Relaxed structures from a DFT study of F on O's site next to F on O's site in HfO2 (P21/c); on the O site with 3 Hf at 2.04 to 2.14 Å

They can include metastable forms, forms that only their symmetry keeps from distorting, and reference structures, such as a clean host or a free molecule. Many lattices were held, and may come from another functional. Learned potentials proposed many of the starting structures, and made any amorphous part.

A supercell with the defect (2 F, 48 Hf and 94 O atoms, charge -2), relaxed in r2SCAN:
144
Lattice="-4.2489 10.3633 -5.2169 4.2489 10.3633 5.2169 11.0918 -5.1816 -5.2374" pbc="T T T"
O 6.295 6.488 -7.929
F 8.899 6.98 -7.89
O 6.607 3.768 -7.707
O 6.679 9.044 -7.713
O 8.464 0.842 -7.038
O 3.383 6.066 -7.029
O 8.481 11.226 -7.032
Hf 5.146 4.971 -6.778
Hf 5.083 10.152 -6.756
Hf 7.308 2.363 -6.338
Hf 2.187 7.554 -6.3
Hf 7.329 7.584 -6.301
F 8.194 5.602 -6.198
O 9.124 3.322 -6.117
O 8.994 -1.676 -6.018
O 3.916 3.487 -6.048
O 3.903 8.647 -6.018
O -1.219 8.662 -6.018
O 9.02 8.661 -5.987
O 10.602 -3.827 -5.361
O 10.803 6.455 -5.359
O 5.742 1.257 -5.35
O 10.858 1.267 -5.35
O 0.599 6.444 -5.326
O 5.731 6.453 -5.342
O 0.626 11.607 -5.33
O 5.744 11.618 -5.347
O 10.854 11.612 -5.349
O 6.221 3.922 -5.101
O 1.106 9.095 -5.082
O 6.239 9.094 -5.15
O 8.042 1.739 -4.406
O 2.931 6.888 -4.406
O 2.952 12.076 -4.423
O 8.04 12.105 -4.415
O 7.96 7.069 -4.273
Hf 4.656 2.812 -4.152
Hf 9.775 2.79 -4.161
Hf 4.663 13.174 -4.155
Hf 9.826 -2.374 -4.122
Hf -0.479 8.026 -4.117
Hf 4.662 7.967 -4.142
Hf 9.767 8.001 -4.1
Hf -0.646 13.061 -4.134
Hf 9.777 13.186 -4.126
Hf -3.265 10.731 -4.024
Hf 6.877 0.212 -3.699
Hf 11.984 0.219 -3.726
Hf 1.735 5.379 -3.691
Hf 6.888 5.414 -3.726
Hf 12.009 5.402 -3.689
Hf 1.769 10.587 -3.703
Hf 6.883 10.58 -3.722
Hf 11.981 10.576 -3.712
Hf 6.884 15.78 -3.704
O 8.619 4.342 -3.478
O 8.597 -0.851 -3.411
O 3.448 4.273 -3.395
O 3.482 9.478 -3.419
O -1.632 9.637 -3.4
O 8.625 9.553 -3.434
O 3.461 14.664 -3.427
O 8.593 14.703 -3.44
O 5.33 1.346 -2.741
O 10.418 1.336 -2.744
O 0.183 6.534 -2.728
O 5.285 6.495 -2.722
O 10.411 6.505 -2.731
O 0.243 11.66 -2.714
O 5.311 11.697 -2.75
O 10.409 11.659 -2.742
O 5.295 16.88 -2.721
O 5.782 -1.331 -2.489
O 0.637 3.848 -2.545
O 10.912 3.84 -2.523
O 5.783 3.855 -2.492
O 0.654 9.03 -2.477
O 5.806 9.016 -2.531
O 10.901 9.014 -2.494
O 0.667 14.216 -2.452
O 5.784 14.221 -2.526
O 2.651 0.992 -2.019
O 7.61 0.868 -1.795
O 2.481 6.021 -1.786
O 7.604 6.005 -1.799
O 12.733 6.06 -1.825
O 2.531 11.237 -1.805
O 7.615 11.228 -1.831
O 2.492 16.413 -1.803
Hf 4.197 -0.196 -1.542
Hf -0.887 4.949 -1.526
Hf 4.191 4.908 -1.495
Hf 9.347 4.962 -1.544
Hf -0.891 10.136 -1.493
Hf 4.236 10.138 -1.543
Hf 9.338 10.147 -1.526
Hf -0.886 15.325 -1.511
Hf 4.214 15.333 -1.536
Hf 1.312 2.243 -1.079
Hf 6.419 2.377 -1.085
Hf 11.587 2.389 -1.101
Hf 6.432 7.523 -1.104
Hf 1.325 7.55 -1.09
Hf 11.581 7.552 -1.077
Hf 1.321 12.736 -1.096
Hf 6.456 12.749 -1.125
Hf 1.316 17.924 -1.095
O 2.992 3.401 -0.774
O 8.159 3.454 -0.83
O 13.287 3.463 -0.823
O 3.049 8.634 -0.821
O 8.155 8.612 -0.843
O 3.046 13.824 -0.816
O 4.853 6.409 -0.115
O 9.977 6.428 -0.125
O 4.883 11.624 -0.145
O 5.301 3.88 0.133
O 10.475 3.931 0.09
O 0.228 3.973 0.09
O 0.253 9.136 0.103
O 5.365 9.092 0.07
O 10.45 9.11 0.114
O 0.247 14.281 0.133
O 5.368 14.291 0.081
O 0.224 19.44 0.11
O 7.22 12.062 0.704
O 2.064 6.921 0.812
O 7.167 6.872 0.792
O 12.27 6.947 0.829
O 2.063 12.082 0.793
O 2.059 17.3 0.828
Hf 3.798 7.996 1.083
Hf 8.893 7.971 1.071
Hf 3.798 13.173 1.076
Hf 5.964 5.356 1.517
Hf 6.028 10.591 1.474
O 2.619 4.333 1.79
O 2.632 9.491 1.801
O 7.728 9.463 1.768
O 2.589 14.659 1.792
O 4.428 11.66 2.444
O 4.423 6.515 2.497
O 4.988 9.015 2.68
Hf 3.446 10.174 3.708
